Relaxed structures from a DFT study of H at the coincidence interface of Cu(111) with Ta-terminated trigonal Ta2N(0001)

They can include metastable forms and reference structures, such as a clean host or a free molecule. Learned potentials proposed many of the starting structures, and made any amorphous part.

A periodic cell (Cu91HN18Ta36), relaxed in r2SCAN with the first 31 atoms held:
146
Lattice="8.849 2.1896 0 -6.3207 6.5687 0 0 0 24.4581" pbc="T T T"
N 0.414 4.614 19.546
N 3.371 5.349 19.546
N 1.256 7.543 19.546
N -0.437 1.718 19.59
N 2.528 2.434 19.555
N 5.494 3.158 19.59
N -2.545 3.871 19.59
N -4.647 6.081 19.555
N -1.689 6.802 19.555
Ta 1.271 1.219 20.847
Ta 4.208 1.929 20.847
Ta -2.966 5.6 20.847
Ta 7.206 2.64 20.903
Ta -0.844 3.46 20.903
Ta 2.095 4.14 20.853
Ta 4.999 4.837 20.903
Ta 0.005 6.324 20.853
Ta 2.941 7.042 20.853
Cu 0.53 4.938 23.033
Cu 3.032 5.288 23.033
Cu -3.376 7.295 23.031
Cu 1.479 7.28 23.033
Cu 0.284 0.52 23.115
Cu 1.645 2.766 23.072
Cu 4.096 3.133 23.115
Cu -1.868 5.094 23.115
Cu -4.493 5.151 23.072
Cu -0.961 7.4 23.072
Cu -0.794 2.678 23.284
Cu 6.504 2.988 23.284
Cu 5.651 5.271 23.284
Cu 2.957 2.195 0.718
Cu 1.736 4.378 0.679
Cu 0.378 6.54 0.68
Cu -4.641 6.595 0.717
Cu -2.124 6.572 0.716
Cu 2.929 6.635 0.679
Cu 0.463 2.153 0.808
Cu 5.406 2.186 0.807
Cu 7.939 2.19 0.759
Cu -0.805 4.341 0.756
Cu -3.356 4.455 0.803
Cu 4.23 4.451 0.757
Cu -2.112 2.2 0.88
Cu -0.834 1.473 2.845
Cu 1.697 1.479 2.826
Cu 4.196 1.466 2.823
Cu -2.112 3.685 2.841
Cu 0.433 3.679 2.809
Cu 2.947 3.671 2.792
Cu 5.459 3.663 2.843
Cu -3.383 5.875 2.824
Cu -0.85 5.857 2.792
Cu 1.681 5.861 2.768
Cu 4.195 5.873 2.81
Cu 0.413 8.032 2.812
Cu 2.943 8.053 2.797
Cu 0.415 0.754 4.879
Cu 2.941 0.757 4.877
Cu 6.744 2.946 4.873
Cu -0.847 2.956 4.871
Cu 1.675 2.959 4.872
Cu 4.202 2.951 4.87
Cu -4.648 5.13 4.878
Cu -2.111 5.138 4.873
Cu 0.418 5.148 4.879
Cu 2.934 5.14 4.877
Cu 5.468 5.135 4.874
Cu -0.842 7.326 4.87
Cu 1.683 7.322 4.882
Cu -2.106 2.232 6.928
Cu 0.396 2.236 6.92
Cu 2.945 2.243 6.9
Cu 5.487 2.238 6.908
Cu -3.377 4.397 6.926
Cu -0.84 4.4 6.945
Cu 4.212 4.435 6.938
Cu -4.663 6.601 6.914
Cu -2.105 6.587 6.901
Cu 7.983 2.228 6.958
Cu 1.677 4.423 6.974
Cu 0.415 6.604 6.977
Cu 2.936 6.608 6.983
Cu 4.245 1.478 8.871
Cu 1.664 1.553 8.893
Cu -3.42 5.866 8.901
Cu -0.862 1.535 9.026
Cu -2.128 3.677 9.023
Cu 3.025 3.726 8.996
Cu 5.518 3.711 8.969
Cu -0.87 5.79 9.002
Cu 2.87 8.133 9.034
Cu 0.447 3.667 9.069
Cu 1.675 5.88 9.088
Cu 4.212 5.938 9.072
Cu 0.368 8.054 9.067
Cu 2.933 0.812 10.756
Cu 4.458 2.803 10.948
Cu 0.5 1.142 11.106
Cu 2.004 3.07 11.1
Cu -2.468 5.091 11.087
Cu -4.875 5.443 11.134
Cu -0.953 7.025 11.07
Cu 6.873 2.946 11.16
Cu -0.93 3.093 11.175
Cu 0.459 5.037 11.186
Cu 5.426 5.055 11.158
Cu 3.036 5.278 11.186
Cu 1.542 7.335 11.194
H 4.223 1.973 12.591
Ta 3.74 3.697 13.337
Ta -1.243 5.122 13.347
Ta -3.429 7.246 13.266
Ta 2.507 8.719 13.35
Ta 0.8 2.928 13.357
Ta 6.73 4.374 13.389
Ta 1.674 5.831 13.389
Ta 4.625 6.527 13.352
Ta -0.371 8.035 13.36
N 2.522 2.406 14.628
N 5.441 3.156 14.647
N -4.64 6.076 14.645
N -1.715 6.826 14.631
N -0.426 1.682 14.654
N -2.533 3.905 14.651
N 0.413 4.62 14.68
N 3.36 5.357 14.685
N 1.26 7.532 14.688
Ta 1.253 1.215 15.929
Ta 4.2 1.943 15.928
Ta 7.151 2.678 15.943
Ta -0.856 3.403 15.933
Ta 2.097 4.127 15.941
Ta 5.049 4.863 15.942
Ta -2.957 5.596 15.929
Ta -0.016 6.324 15.945
Ta 2.945 7.057 15.938
Ta 5.892 1.458 18.292
Ta 8.843 2.191 18.293
Ta 0.835 2.909 18.289
Ta 3.792 3.641 18.294
Ta 6.736 4.373 18.313
Ta -1.276 5.098 18.293
Ta 1.677 5.832 18.282
Ta 4.634 6.561 18.291
Ta -3.377 7.291 18.285

A periodic cell (Cu91HN18Ta36), relaxed in r2SCAN with the first 31 atoms held:
146
Lattice="8.849 2.1896 0 -6.3207 6.5687 0 0 0 24.4581" pbc="T T T"
N 0.414 4.614 19.546
N 3.371 5.349 19.546
N 1.256 7.543 19.546
N -0.437 1.718 19.59
N 2.528 2.434 19.555
N 5.494 3.158 19.59
N -2.545 3.871 19.59
N -4.647 6.081 19.555
N -1.689 6.802 19.555
Ta 1.271 1.219 20.847
Ta 4.208 1.929 20.847
Ta -2.966 5.6 20.847
Ta 7.206 2.64 20.903
Ta -0.844 3.46 20.903
Ta 2.095 4.14 20.853
Ta 4.999 4.837 20.903
Ta 0.005 6.324 20.853
Ta 2.941 7.042 20.853
Cu 0.53 4.938 23.033
Cu 3.032 5.288 23.033
Cu -3.376 7.295 23.031
Cu 1.479 7.28 23.033
Cu 0.284 0.52 23.115
Cu 1.645 2.766 23.072
Cu 4.096 3.133 23.115
Cu -1.868 5.094 23.115
Cu -4.493 5.151 23.072
Cu -0.961 7.4 23.072
Cu -0.794 2.678 23.284
Cu 6.504 2.988 23.284
Cu 5.651 5.271 23.284
Cu 2.954 2.182 0.717
Cu 1.732 4.364 0.68
Cu 0.375 6.527 0.68
Cu -4.644 6.582 0.718
Cu -2.126 6.559 0.717
Cu 2.926 6.622 0.68
Cu 0.46 2.139 0.808
Cu 5.404 2.174 0.806
Cu 7.936 2.177 0.759
Cu -0.809 4.329 0.758
Cu -3.359 4.442 0.806
Cu 4.227 4.438 0.757
Cu 6.734 4.378 0.881
Cu -0.842 1.449 2.847
Cu 4.193 1.443 2.824
Cu 1.691 1.455 2.826
Cu 2.942 3.647 2.793
Cu 5.454 3.64 2.844
Cu -2.117 3.663 2.845
Cu 0.427 3.654 2.813
Cu -0.855 5.835 2.795
Cu 1.675 5.836 2.767
Cu 4.19 5.848 2.81
Cu -3.388 5.853 2.826
Cu 0.407 8.008 2.812
Cu 2.937 8.029 2.796
Cu 0.406 0.72 4.877
Cu 2.935 0.726 4.879
Cu -0.857 2.921 4.878
Cu 1.667 2.924 4.875
Cu 4.196 2.917 4.875
Cu 6.732 2.911 4.879
Cu -4.655 5.096 4.873
Cu -2.116 5.107 4.876
Cu 0.41 5.113 4.881
Cu 2.927 5.104 4.876
Cu 5.46 5.101 4.874
Cu -0.848 7.293 4.877
Cu 1.675 7.287 4.88
Cu 0.386 2.19 6.922
Cu 2.938 2.202 6.907
Cu 5.473 2.194 6.927
Cu -3.383 4.353 6.919
Cu 4.206 4.39 6.943
Cu 6.725 4.372 6.939
Cu -2.113 6.548 6.91
Cu -4.671 6.555 6.907
Cu 7.969 2.18 6.952
Cu -0.85 4.357 6.952
Cu 1.669 4.379 6.971
Cu 0.404 6.559 6.98
Cu 2.927 6.562 6.975
Cu 4.225 1.43 8.899
Cu 1.661 1.488 8.889
Cu -3.429 5.801 8.893
Cu -0.88 1.478 9.015
Cu -2.142 3.614 9.022
Cu 5.488 3.639 9.016
Cu 3.022 3.68 9
Cu -0.887 5.742 9.017
Cu 2.855 8.08 9.018
Cu 0.442 3.614 9.063
Cu 1.663 5.834 9.081
Cu 4.207 5.884 9.057
Cu 0.347 8 9.074
Cu -3.4 7.268 10.768
Cu 2.001 2.941 11.034
Cu 0.475 1.075 11.083
Cu 4.445 2.648 11.081
Cu -2.498 4.989 11.098
Cu 3.023 5.255 11.144
Cu -4.909 5.383 11.122
Cu -0.997 6.949 11.121
Cu 6.857 2.918 11.16
Cu -0.931 3.043 11.16
Cu 0.439 4.999 11.164
Cu 5.385 4.964 11.162
Cu 1.511 7.307 11.189
H 2.082 4.149 12.501
Ta 2.94 0.73 13.26
Ta -1.241 5.125 13.347
Ta 2.51 8.721 13.347
Ta 5.913 1.481 13.352
Ta 0.784 2.916 13.353
Ta 3.781 3.669 13.353
Ta 6.733 4.384 13.383
Ta 1.666 5.865 13.394
Ta 4.63 6.537 13.354
N 2.514 2.426 14.631
N -4.633 6.091 14.63
N -1.706 6.827 14.633
N -0.431 1.685 14.655
N 5.46 3.167 14.657
N -2.526 3.906 14.652
N 0.418 4.618 14.679
N 3.356 5.354 14.678
N 1.248 7.552 14.685
Ta 1.257 1.217 15.924
Ta 4.2 1.948 15.924
Ta 7.152 2.683 15.936
Ta -0.855 3.409 15.942
Ta 2.098 4.134 15.95
Ta 5.05 4.871 15.942
Ta -2.959 5.605 15.914
Ta -0.015 6.332 15.944
Ta 2.946 7.063 15.943
Ta 5.891 1.459 18.29
Ta 8.845 2.191 18.291
Ta 0.834 2.909 18.291
Ta 3.793 3.64 18.293
Ta 6.736 4.375 18.312
Ta -1.276 5.1 18.29
Ta 1.679 5.835 18.284
Ta 4.634 6.563 18.29
Ta -3.376 7.292 18.282

A periodic cell (Cu91HN18Ta36), relaxed in r2SCAN with the first 31 atoms held:
146
Lattice="8.849 2.1896 0 -6.3207 6.5687 0 0 0 24.4581" pbc="T T T"
N 0.414 4.614 19.546
N 3.371 5.349 19.546
N 1.256 7.543 19.546
N -0.437 1.718 19.59
N 2.528 2.434 19.555
N 5.494 3.158 19.59
N -2.545 3.871 19.59
N -4.647 6.081 19.555
N -1.689 6.802 19.555
Ta 1.271 1.219 20.847
Ta 4.208 1.929 20.847
Ta -2.966 5.6 20.847
Ta 7.206 2.64 20.903
Ta -0.844 3.46 20.903
Ta 2.095 4.14 20.853
Ta 4.999 4.837 20.903
Ta 0.005 6.324 20.853
Ta 2.941 7.042 20.853
Cu 0.53 4.938 23.033
Cu 3.032 5.288 23.033
Cu -3.376 7.295 23.031
Cu 1.479 7.28 23.033
Cu 0.284 0.52 23.115
Cu 1.645 2.766 23.072
Cu 4.096 3.133 23.115
Cu -1.868 5.094 23.115
Cu -4.493 5.151 23.072
Cu -0.961 7.4 23.072
Cu -0.794 2.678 23.284
Cu 6.504 2.988 23.284
Cu 5.651 5.271 23.284
Cu 2.959 2.187 0.717
Cu 1.737 4.369 0.68
Cu 0.38 6.532 0.679
Cu -4.639 6.587 0.717
Cu -2.121 6.564 0.716
Cu 2.931 6.627 0.678
Cu 0.465 2.144 0.807
Cu 5.408 2.178 0.806
Cu 7.94 2.183 0.757
Cu -0.803 4.333 0.756
Cu -3.354 4.448 0.804
Cu 4.231 4.444 0.756
Cu -2.11 2.193 0.879
Cu -0.833 1.459 2.843
Cu 1.7 1.465 2.826
Cu 4.2 1.452 2.824
Cu 5.461 3.648 2.841
Cu -2.108 3.671 2.841
Cu 0.437 3.663 2.812
Cu 2.95 3.656 2.793
Cu -0.845 5.842 2.792
Cu 1.684 5.846 2.766
Cu -3.379 5.862 2.824
Cu 4.198 5.859 2.808
Cu 0.415 8.017 2.809
Cu 2.945 8.039 2.793
Cu 0.418 0.734 4.877
Cu 2.947 0.738 4.88
Cu -0.843 2.933 4.873
Cu 1.681 2.937 4.877
Cu 4.207 2.929 4.872
Cu 6.745 2.924 4.871
Cu -4.644 5.112 4.87
Cu -2.103 5.118 4.871
Cu 0.426 5.125 4.88
Cu 2.938 5.118 4.875
Cu 5.471 5.114 4.869
Cu -0.837 7.303 4.87
Cu 1.686 7.302 4.877
Cu -2.107 2.199 6.923
Cu 0.403 2.208 6.925
Cu 2.955 2.216 6.911
Cu 5.49 2.202 6.911
Cu -3.373 4.372 6.911
Cu -0.829 4.374 6.944
Cu 4.217 4.405 6.937
Cu -4.658 6.576 6.91
Cu -2.097 6.558 6.906
Cu 7.982 2.2 6.95
Cu 1.689 4.393 6.98
Cu 0.42 6.574 6.977
Cu 2.938 6.583 6.968
Cu 4.255 1.44 8.889
Cu 1.681 1.517 8.898
Cu -3.414 5.829 8.894
Cu -0.859 1.502 9.018
Cu -2.118 3.643 8.986
Cu 5.51 3.636 8.972
Cu 3.043 3.689 9.019
Cu -0.861 5.755 9.017
Cu 4.204 5.909 9.036
Cu 2.869 8.105 9.016
Cu 0.467 3.631 9.075
Cu 1.68 5.849 9.082
Cu 0.373 8.013 9.074
Cu 2.953 0.753 10.764
Cu 5.445 5.006 10.985
Cu 0.518 1.119 11.093
Cu 4.492 2.667 11.078
Cu 2.054 3.016 11.121
Cu -2.47 5.038 11.084
Cu -4.881 5.408 11.107
Cu -0.954 6.959 11.118
Cu 6.901 2.926 11.161
Cu -0.92 3.067 11.158
Cu 0.486 4.991 11.193
Cu 3.03 5.252 11.175
Cu 1.541 7.311 11.193
H 5.054 4.857 12.649
Ta 2.934 0.73 13.253
Ta -1.239 5.126 13.347
Ta 2.509 8.724 13.343
Ta 5.914 1.489 13.357
Ta -2.082 2.184 13.394
Ta 0.798 2.937 13.351
Ta 3.712 3.644 13.354
Ta 1.678 5.839 13.39
Ta 4.619 6.581 13.358
N 2.507 2.41 14.641
N -4.633 6.098 14.639
N -1.712 6.828 14.63
N -0.415 1.685 14.657
N 5.445 3.18 14.653
N -2.537 3.903 14.652
N 0.414 4.62 14.681
N 3.371 5.354 14.682
N 1.255 7.546 14.679
Ta 1.257 1.216 15.917
Ta 4.203 1.947 15.927
Ta 7.151 2.682 15.943
Ta -0.855 3.409 15.941
Ta 2.096 4.135 15.946
Ta -2.955 5.603 15.925
Ta -0.014 6.332 15.933
Ta 2.943 7.062 15.946
Ta 5.049 4.869 15.953
Ta 5.892 1.458 18.29
Ta 8.843 2.19 18.291
Ta 0.834 2.911 18.289
Ta 3.792 3.64 18.295
Ta 6.737 4.373 18.314
Ta -1.276 5.1 18.291
Ta 1.679 5.834 18.282
Ta 4.634 6.564 18.292
Ta -3.376 7.293 18.283

A periodic cell (Cu91HN18Ta36), relaxed in r2SCAN with the first 31 atoms held:
146
Lattice="8.849 2.1896 0 -6.3207 6.5687 0 0 0 24.4581" pbc="T T T"
N 0.414 4.614 19.546
N 3.371 5.349 19.546
N 1.256 7.543 19.546
N -0.437 1.718 19.59
N 2.528 2.434 19.555
N 5.494 3.158 19.59
N -2.545 3.871 19.59
N -4.647 6.081 19.555
N -1.689 6.802 19.555
Ta 1.271 1.219 20.847
Ta 4.208 1.929 20.847
Ta -2.966 5.6 20.847
Ta 7.206 2.64 20.903
Ta -0.844 3.46 20.903
Ta 2.095 4.14 20.853
Ta 4.999 4.837 20.903
Ta 0.005 6.324 20.853
Ta 2.941 7.042 20.853
Cu 0.53 4.938 23.033
Cu 3.032 5.288 23.033
Cu -3.376 7.295 23.031
Cu 1.479 7.28 23.033
Cu 0.284 0.52 23.115
Cu 1.645 2.766 23.072
Cu 4.096 3.133 23.115
Cu -1.868 5.094 23.115
Cu -4.493 5.151 23.072
Cu -0.961 7.4 23.072
Cu -0.794 2.678 23.284
Cu 6.504 2.988 23.284
Cu 5.651 5.271 23.284
Cu 2.958 2.179 0.716
Cu 1.735 4.361 0.68
Cu 0.378 6.523 0.68
Cu -4.64 6.578 0.717
Cu -2.123 6.556 0.718
Cu 2.929 6.618 0.68
Cu 0.463 2.135 0.806
Cu 5.408 2.17 0.805
Cu 7.938 2.174 0.756
Cu -0.806 4.326 0.757
Cu -3.356 4.439 0.806
Cu 4.23 4.435 0.757
Cu 6.737 4.375 0.879
Cu -0.836 1.444 2.842
Cu 1.698 1.45 2.824
Cu 4.2 1.438 2.824
Cu 0.433 3.647 2.811
Cu 2.949 3.641 2.793
Cu 5.46 3.634 2.841
Cu -2.112 3.658 2.844
Cu -3.382 5.847 2.826
Cu -0.849 5.828 2.796
Cu 1.68 5.829 2.768
Cu 4.194 5.843 2.81
Cu 0.413 8.001 2.81
Cu 2.943 8.023 2.791
Cu 0.415 0.712 4.869
Cu -0.849 2.913 4.873
Cu 1.678 2.917 4.872
Cu 4.207 2.911 4.874
Cu 6.741 2.903 4.871
Cu -4.649 5.088 4.871
Cu -2.109 5.098 4.878
Cu 0.42 5.102 4.883
Cu 2.935 5.095 4.88
Cu 5.465 5.093 4.872
Cu -3.376 7.286 4.878
Cu -0.84 7.284 4.877
Cu 1.683 7.276 4.876
Cu 0.401 2.181 6.91
Cu 2.959 2.195 6.902
Cu 5.489 2.184 6.923
Cu 7.981 2.168 6.938
Cu -3.382 4.344 6.916
Cu 6.731 4.362 6.925
Cu -4.66 6.548 6.901
Cu -2.101 6.536 6.913
Cu -0.84 4.345 6.952
Cu 1.683 4.364 6.983
Cu 4.214 4.381 6.952
Cu 0.415 6.543 6.98
Cu 2.935 6.55 6.978
Cu 4.254 1.419 8.897
Cu 1.699 1.49 8.87
Cu -3.42 5.793 8.891
Cu -0.871 1.471 8.982
Cu -2.149 3.607 8.997
Cu 5.496 3.627 9.015
Cu 3.035 3.663 9.024
Cu -0.87 5.719 9.027
Cu 2.868 8.07 9.003
Cu 0.462 3.594 9.069
Cu 1.675 5.818 9.093
Cu 4.204 5.872 9.076
Cu 0.369 7.981 9.061
Cu -3.363 7.267 10.763
Cu 0.538 1.033 10.973
Cu 4.458 2.632 11.101
Cu 6.843 2.892 11.116
Cu 2.039 2.965 11.12
Cu -0.95 3.071 11.089
Cu -2.499 4.987 11.097
Cu -4.898 5.356 11.112
Cu -0.96 6.921 11.128
Cu 0.494 4.958 11.202
Cu 5.385 4.955 11.167
Cu 3.013 5.215 11.198
Cu 1.53 7.3 11.194
H -0.473 1.714 12.268
Ta 2.927 0.738 13.256
Ta -1.243 5.117 13.347
Ta 2.509 8.731 13.344
Ta 5.916 1.489 13.355
Ta 0.792 2.932 13.354
Ta 3.745 3.676 13.351
Ta 6.728 4.382 13.388
Ta 1.672 5.841 13.396
Ta 4.623 6.536 13.357
N 2.509 2.418 14.633
N -4.634 6.095 14.632
N -1.712 6.826 14.623
N -0.428 1.693 14.7
N 5.452 3.17 14.652
N -2.528 3.909 14.654
N 0.408 4.62 14.682
N 3.359 5.359 14.682
N 1.25 7.551 14.678
Ta 1.262 1.219 15.936
Ta 4.2 1.95 15.917
Ta 2.097 4.136 15.937
Ta 5.048 4.872 15.936
Ta -2.958 5.608 15.917
Ta -0.017 6.334 15.937
Ta 2.943 7.066 15.937
Ta 7.146 2.68 15.953
Ta -0.858 3.416 15.955
Ta 5.89 1.459 18.289
Ta 8.843 2.19 18.293
Ta 0.834 2.911 18.291
Ta 3.791 3.64 18.289
Ta 6.735 4.374 18.314
Ta -1.277 5.102 18.291
Ta 1.679 5.834 18.28
Ta 4.634 6.562 18.287
Ta -3.377 7.293 18.282

A periodic cell (Cu91HN18Ta36), relaxed in r2SCAN with the first 31 atoms held:
146
Lattice="8.849 2.1896 0 -6.3207 6.5687 0 0 0 24.4581" pbc="T T T"
N 0.414 4.614 19.546
N 3.371 5.349 19.546
N 1.256 7.543 19.546
N -0.437 1.718 19.59
N 2.528 2.434 19.555
N 5.494 3.158 19.59
N -2.545 3.871 19.59
N -4.647 6.081 19.555
N -1.689 6.802 19.555
Ta 1.271 1.219 20.847
Ta 4.208 1.929 20.847
Ta -2.966 5.6 20.847
Ta 7.206 2.64 20.903
Ta -0.844 3.46 20.903
Ta 2.095 4.14 20.853
Ta 4.999 4.837 20.903
Ta 0.005 6.324 20.853
Ta 2.941 7.042 20.853
Cu 0.53 4.938 23.033
Cu 3.032 5.288 23.033
Cu -3.376 7.295 23.031
Cu 1.479 7.28 23.033
Cu 0.284 0.52 23.115
Cu 1.645 2.766 23.072
Cu 4.096 3.133 23.115
Cu -1.868 5.094 23.115
Cu -4.493 5.151 23.072
Cu -0.961 7.4 23.072
Cu -0.794 2.678 23.284
Cu 6.504 2.988 23.284
Cu 5.651 5.271 23.284
Cu 2.942 2.188 0.716
Cu 1.72 4.371 0.679
Cu 0.362 6.534 0.678
Cu -4.657 6.587 0.716
Cu -2.139 6.565 0.713
Cu 2.913 6.628 0.677
Cu 0.448 2.145 0.808
Cu 5.391 2.179 0.803
Cu 7.923 2.183 0.758
Cu -0.821 4.335 0.755
Cu -3.372 4.448 0.802
Cu 4.215 4.445 0.754
Cu 6.722 4.384 0.879
Cu -0.864 1.46 2.845
Cu 1.669 1.465 2.822
Cu 4.17 1.454 2.82
Cu 5.433 3.65 2.839
Cu -2.141 3.675 2.838
Cu 0.405 3.666 2.807
Cu 2.92 3.658 2.787
Cu -0.879 5.847 2.791
Cu 1.651 5.849 2.764
Cu -3.413 5.864 2.82
Cu 4.167 5.861 2.804
Cu 0.385 8.02 2.813
Cu 2.914 8.039 2.794
Cu 0.373 0.734 4.872
Cu 2.901 0.739 4.872
Cu -0.891 2.941 4.867
Cu 1.635 2.94 4.861
Cu 4.166 2.932 4.866
Cu 6.701 2.927 4.879
Cu -4.689 5.111 4.871
Cu -2.152 5.125 4.869
Cu 0.376 5.131 4.873
Cu 2.895 5.122 4.867
Cu 5.43 5.119 4.865
Cu -0.881 7.309 4.876
Cu 1.642 7.302 4.883
Cu 0.34 2.212 6.899
Cu 2.896 2.218 6.888
Cu 5.433 2.213 6.927
Cu -3.427 4.373 6.917
Cu -0.901 4.388 6.938
Cu 1.628 4.402 6.95
Cu 4.172 4.413 6.923
Cu 6.686 4.399 6.929
Cu -4.714 6.574 6.904
Cu -2.157 6.569 6.907
Cu 7.93 2.199 6.956
Cu 0.363 6.579 6.984
Cu 2.888 6.58 6.98
Cu 4.167 1.448 8.893
Cu 1.596 1.523 8.866
Cu 2.988 3.704 8.947
Cu -3.478 5.822 8.893
Cu -0.933 1.504 9.007
Cu -2.192 3.647 9.024
Cu 0.361 3.661 9.004
Cu 5.449 3.671 8.997
Cu -0.937 5.778 9.026
Cu 2.812 8.1 9.026
Cu 1.624 5.853 9.088
Cu 4.159 5.904 9.072
Cu 0.3 8.021 9.08
Cu 2.82 0.736 10.752
Cu 1.826 3.073 10.899
Cu 4.373 2.708 11.018
Cu 0.399 1.067 11.068
Cu -2.53 5.028 11.107
Cu -4.954 5.367 11.134
Cu -1.081 7.005 11.128
Cu 6.788 2.934 11.163
Cu -0.953 3.069 11.157
Cu 5.359 4.997 11.17
Cu 0.393 5.055 11.185
Cu 2.973 5.219 11.181
Cu 1.465 7.327 11.205
H 2.503 2.464 12.348
Ta 0.817 2.926 13.335
Ta 3.753 3.668 13.345
Ta -3.363 7.284 13.273
Ta 5.912 1.481 13.359
Ta -2.11 2.191 13.389
Ta -1.243 5.117 13.355
Ta 1.676 5.83 13.394
Ta 4.632 6.53 13.364
Ta 2.516 8.721 13.353
N -0.413 1.692 14.648
N -4.628 6.091 14.635
N -1.702 6.825 14.642
N 2.521 2.415 14.694
N 5.448 3.166 14.651
N -2.524 3.903 14.655
N 0.42 4.609 14.677
N 3.362 5.348 14.682
N 1.253 7.539 14.677
Ta 1.254 1.211 15.939
Ta 4.213 1.946 15.943
Ta 7.156 2.68 15.934
Ta -0.85 3.405 15.935
Ta 5.053 4.868 15.936
Ta -2.956 5.602 15.919
Ta -0.01 6.329 15.939
Ta 2.946 7.06 15.938
Ta 2.101 4.137 15.956
Ta 5.893 1.459 18.29
Ta 8.843 2.19 18.291
Ta 0.834 2.91 18.293
Ta 3.793 3.64 18.295
Ta 6.736 4.373 18.31
Ta -1.275 5.099 18.289
Ta 1.679 5.835 18.283
Ta 4.635 6.562 18.288
Ta -3.376 7.291 18.285

A periodic cell (Cu91HN18Ta36), relaxed in r2SCAN with the first 31 atoms held:
146
Lattice="8.849 2.1896 0 -6.3207 6.5687 0 0 0 24.4581" pbc="T T T"
N 0.414 4.614 19.546
N 3.371 5.349 19.546
N 1.256 7.543 19.546
N -0.437 1.718 19.59
N 2.528 2.434 19.555
N 5.494 3.158 19.59
N -2.545 3.871 19.59
N -4.647 6.081 19.555
N -1.689 6.802 19.555
Ta 1.271 1.219 20.847
Ta 4.208 1.929 20.847
Ta -2.966 5.6 20.847
Ta 7.206 2.64 20.903
Ta -0.844 3.46 20.903
Ta 2.095 4.14 20.853
Ta 4.999 4.837 20.903
Ta 0.005 6.324 20.853
Ta 2.941 7.042 20.853
Cu 0.53 4.938 23.033
Cu 3.032 5.288 23.033
Cu -3.376 7.295 23.031
Cu 1.479 7.28 23.033
Cu 0.284 0.52 23.115
Cu 1.645 2.766 23.072
Cu 4.096 3.133 23.115
Cu -1.868 5.094 23.115
Cu -4.493 5.151 23.072
Cu -0.961 7.4 23.072
Cu -0.794 2.678 23.284
Cu 6.504 2.988 23.284
Cu 5.651 5.271 23.284
Cu 2.958 2.189 0.716
Cu 1.737 4.371 0.677
Cu 0.378 6.534 0.678
Cu -4.64 6.589 0.714
Cu -2.123 6.568 0.714
Cu 2.931 6.629 0.677
Cu 0.463 2.146 0.805
Cu 5.408 2.181 0.807
Cu 7.939 2.184 0.757
Cu -0.805 4.336 0.754
Cu 4.231 4.446 0.756
Cu -3.354 4.45 0.802
Cu -2.111 2.196 0.88
Cu -0.835 1.461 2.843
Cu 1.698 1.468 2.821
Cu 4.198 1.458 2.822
Cu -2.111 3.676 2.841
Cu 0.434 3.666 2.805
Cu 2.949 3.66 2.791
Cu 5.461 3.653 2.845
Cu -0.849 5.849 2.788
Cu 1.684 5.849 2.76
Cu -3.381 5.868 2.82
Cu 4.2 5.862 2.807
Cu 0.415 8.022 2.809
Cu 2.946 8.041 2.789
Cu 0.416 0.736 4.871
Cu 2.943 0.748 4.875
Cu -0.849 2.937 4.869
Cu 1.676 2.941 4.866
Cu 4.205 2.938 4.877
Cu 6.743 2.929 4.879
Cu -4.641 5.117 4.867
Cu -2.108 5.129 4.867
Cu 0.421 5.132 4.863
Cu 2.941 5.124 4.869
Cu 5.471 5.12 4.878
Cu -0.84 7.315 4.868
Cu 1.688 7.306 4.869
Cu -2.112 2.205 6.94
Cu 0.396 2.206 6.909
Cu 2.946 2.228 6.908
Cu 5.486 2.22 6.925
Cu 7.984 2.2 6.95
Cu -3.369 4.382 6.922
Cu -0.84 4.381 6.924
Cu 1.686 4.401 6.947
Cu -4.657 6.582 6.906
Cu -2.105 6.58 6.899
Cu 4.218 4.416 6.952
Cu 0.419 6.586 6.952
Cu 2.953 6.591 6.959
Cu 1.669 1.521 8.893
Cu 4.237 1.469 8.896
Cu -3.415 5.845 8.899
Cu -0.868 1.498 9.017
Cu -2.125 3.649 9.01
Cu 0.45 3.626 9.005
Cu 3.026 3.707 9.013
Cu 5.501 3.671 9.022
Cu -0.882 5.785 8.969
Cu 1.712 5.878 9.014
Cu 2.878 8.113 9.021
Cu 4.228 5.917 9.073
Cu 0.365 8.025 9.068
Cu 2.928 0.765 10.771
Cu 0.479 5.08 10.935
Cu 0.495 1.119 11.105
Cu 4.469 2.688 11.088
Cu 2.029 3.02 11.105
Cu -0.927 3.067 11.134
Cu -2.482 5.029 11.089
Cu -4.885 5.419 11.127
Cu -0.996 6.985 11.101
Cu 6.875 2.933 11.167
Cu 5.402 5 11.169
Cu 3.027 5.26 11.179
Cu 1.537 7.329 11.187
H 0.404 4.598 12.471
Ta 3.74 3.674 13.344
Ta -3.386 7.286 13.263
Ta 5.914 1.472 13.355
Ta 0.806 2.907 13.372
Ta 6.737 4.381 13.386
Ta -1.248 5.122 13.351
Ta 1.669 5.831 13.383
Ta 4.621 6.533 13.355
Ta 2.509 8.711 13.353
N 2.517 2.414 14.635
N 5.449 3.166 14.641
N -4.632 6.084 14.635
N -1.706 6.819 14.634
N -0.431 1.685 14.658
N -2.526 3.905 14.652
N 0.408 4.618 14.735
N 3.351 5.351 14.679
N 1.246 7.531 14.68
Ta 1.254 1.215 15.921
Ta 4.199 1.947 15.917
Ta 7.147 2.679 15.936
Ta 5.047 4.865 15.934
Ta -2.96 5.601 15.919
Ta 2.941 7.059 15.937
Ta -0.862 3.401 15.959
Ta 2.103 4.129 15.956
Ta -0.018 6.334 15.96
Ta 5.891 1.459 18.291
Ta 8.844 2.189 18.29
Ta 0.834 2.908 18.292
Ta 3.792 3.64 18.292
Ta 6.735 4.371 18.313
Ta -1.277 5.099 18.295
Ta 1.679 5.833 18.286
Ta 4.634 6.561 18.287
Ta -3.376 7.292 18.281
